Relaxed structures from a DFT study of Mo(CH2CHCH2)Cp(CO)2 adsorbed on Mo(110) precovered with 4.6 O per nm²

They can include metastable forms and reference structures, such as a clean host or a free molecule. Learned potentials proposed many of the starting structures, and made any amorphous part.

A slab (C10H10Mo101O10), relaxed in rev-vdW-DF2 with the first 50 atoms held:
131
Lattice="13.6343 0 0 -4.5448 12.8545 0 0 0 25" pbc="T T F"
Mo 0 0 6
Mo 2.727 0 6
Mo 5.454 0 6
Mo 8.181 0 6
Mo 10.907 0 6
Mo -0.909 2.571 6
Mo 1.818 2.571 6
Mo 4.545 2.571 6
Mo 7.272 2.571 6
Mo 9.998 2.571 6
Mo -1.818 5.142 6
Mo 0.909 5.142 6
Mo 3.636 5.142 6
Mo 6.363 5.142 6
Mo 9.089 5.142 6
Mo -2.727 7.713 6
Mo 0 7.713 6
Mo 2.727 7.713 6
Mo 5.454 7.713 6
Mo 8.181 7.713 6
Mo -3.636 10.284 6
Mo -0.909 10.284 6
Mo 1.818 10.284 6
Mo 4.545 10.284 6
Mo 7.272 10.284 6
Mo 0.909 1.286 8.226
Mo 3.636 1.286 8.226
Mo 6.363 1.286 8.226
Mo 9.089 1.286 8.226
Mo 11.816 1.286 8.226
Mo 0 3.856 8.226
Mo 2.727 3.856 8.226
Mo 5.454 3.856 8.226
Mo 8.181 3.856 8.226
Mo 10.907 3.856 8.226
Mo -0.909 6.427 8.226
Mo 1.818 6.427 8.226
Mo 4.545 6.427 8.226
Mo 7.272 6.427 8.226
Mo 9.999 6.427 8.226
Mo -1.818 8.998 8.226
Mo 0.909 8.998 8.226
Mo 3.636 8.998 8.226
Mo 6.363 8.998 8.226
Mo 9.089 8.998 8.226
Mo -2.727 11.569 8.226
Mo 0 11.569 8.226
Mo 2.727 11.569 8.226
Mo 5.454 11.569 8.226
Mo 8.181 11.569 8.226
Mo 0.003 0.008 10.403
Mo 6.342 5.107 10.428
Mo -1.827 5.168 10.45
Mo -2.723 7.737 10.398
Mo 0.011 7.736 10.443
Mo 8.17 7.712 10.447
Mo 4.598 10.259 10.447
Mo 0.892 12.849 10.43
Mo 2.71 0.012 10.463
Mo 8.144 -0.001 10.453
Mo 1.793 2.577 10.473
Mo 4.505 2.556 10.462
Mo 7.248 2.562 10.453
Mo 9.947 2.556 10.461
Mo 12.702 2.585 10.496
Mo 0.902 5.136 10.486
Mo 3.615 5.144 10.462
Mo 9.087 5.127 10.482
Mo 2.762 7.706 10.476
Mo 5.477 7.706 10.456
Mo -3.633 10.302 10.469
Mo -0.93 10.306 10.469
Mo 1.814 10.285 10.477
Mo 7.291 10.259 10.517
Mo 6.367 12.852 10.458
Mo 3.586 1.291 12.578
Mo 11.894 1.269 12.598
Mo 5.428 3.843 12.579
Mo -0.039 3.966 12.629
Mo 4.635 6.434 12.636
Mo 7.262 6.388 12.578
Mo -0.959 6.455 12.621
Mo 10.04 6.515 12.59
Mo 0.929 9.023 12.606
Mo 2.812 11.512 12.571
Mo -2.871 11.623 12.633
Mo 5.386 11.589 12.585
Mo 0.89 1.305 12.662
Mo 6.319 1.267 12.682
Mo 9.113 1.292 12.659
Mo 10.79 3.814 12.712
Mo 1.804 6.481 12.661
Mo -1.763 9.021 12.665
Mo 3.689 8.985 12.659
Mo 9.175 8.973 12.685
Mo -0.019 11.66 12.696
Mo 8.101 11.652 12.676
Mo 2.729 3.929 12.802
Mo 8.032 3.85 12.802
Mo 6.409 9.014 12.831
O 2.279 2.257 13.841
O 2.253 8.126 13.822
O -0.349 9.97 13.815
O 1.51 12.416 13.82
O 10.623 2.113 13.861
O 3.217 5.571 13.851
O -3.091 10.018 13.853
O 6.733 10.752 13.872
C 11.22 5.296 14.11
C 8.447 7.245 14.079
C 7.844 2.111 14.428
O -1.094 5.362 14.432
O 8.055 8.493 14.449
C 6.486 4.146 14.632
H 6.858 1.639 14.715
H 5.622 3.441 14.806
H 8.618 1.507 14.943
C 7.791 3.532 14.962
Mo 9.331 5.551 14.952
H 6.291 5.121 15.094
H 8.175 3.598 15.985
H 10.457 8.105 16.118
C 10.068 7.159 16.491
H -1.751 5.851 16.583
C 10.813 5.971 16.73
H 7.883 7.603 16.731
C 8.699 6.89 16.813
C 9.911 4.96 17.167
C 8.605 5.547 17.24
H 10.181 3.939 17.427
H 7.688 5.048 17.548
